Relaxed crystal structures

Na2TlGdCl6 (R-3), relaxed in r2SCAN+rVV10:
{"group": "R-3", "cell": {"a": 7.266, "c": 19.382}, "sites": [["Na", "6c", 0, 0, 0.3105], ["Tl", "3a", 0, 0, 0], ["Gd", "3b", 0, 0, 0.5], ["Cl", "18f", 0.0242, 0.3018, 0.4157]]}

Na3GdCl6 (R-3), relaxed in r2SCAN:
{"group": "R-3", "cell": {"a": 7.01, "c": 18.98}, "sites": [["Na", "6c", 0, 0, 0.3046], ["Na", "3a", 0, 0, 0], ["Gd", "3b", 0, 0, 0.5], ["Cl", "18f", -0.0205, 0.2905, 0.4132]]}

Rb2NaGdCl6 (I4/m), relaxed in r2SCAN+rVV10:
{"group": "I4/m", "cell": {"a": 7.346, "c": 10.829}, "sites": [["Rb", "4d", 0, 0.5, 0.25], ["Na", "2b", 0, 0, 0.5], ["Gd", "2a", 0, 0, 0], ["Cl", "4e", 0, 0, 0.2459], ["Cl", "8h", 0.309, 0.1857, 0]]}

K2NaGdCl6 (I4/m), relaxed in r2SCAN+rVV10:
{"group": "I4/m", "cell": {"a": 7.258, "c": 10.722}, "sites": [["K", "4d", 0, 0.5, 0.25], ["Na", "2b", 0, 0, 0.5], ["Gd", "2a", 0, 0, 0], ["Cl", "4e", 0, 0, 0.2474], ["Cl", "8h", 0.3214, 0.1729, 0]]}

NaSrGdCl6 (P3), relaxed in r2SCAN+rVV10:
{"group": "P3", "cell": {"a": 7.484, "c": 4.307}, "sites": [["Na", "1a", 0, 0, 0], ["Gd", "1b", "1/3", "2/3", 0.2827], ["Sr", "1c", "2/3", "1/3", 0.7843], ["Cl", "3d", 0.6966, 0.0679, 0.2846], ["Cl", "3d", 0.3016, 0.9044, 0.7842]]}

Rb2NaGdCl6 (I4/m), relaxed in r2SCAN:
{"group": "I4/m", "cell": {"a": 7.431, "c": 10.899}, "sites": [["Rb", "4d", 0, 0.5, 0.25], ["Na", "2b", 0, 0, 0.5], ["Gd", "2a", 0, 0, 0], ["Cl", "4e", 0, 0, 0.2449], ["Cl", "8h", 0.3057, 0.1861, 0]]}

Rb2NaGdCl6 (P4/mnc), relaxed in r2SCAN+rVV10:
{"group": "P4/mnc", "cell": {"a": 7.346, "c": 10.836}, "sites": [["Rb", "4d", 0, 0.5, 0.25], ["Na", "2b", 0, 0, 0.5], ["Gd", "2a", 0, 0, 0], ["Cl", "4e", 0, 0, 0.2458], ["Cl", "8h", 0.3087, 0.186, 0]]}
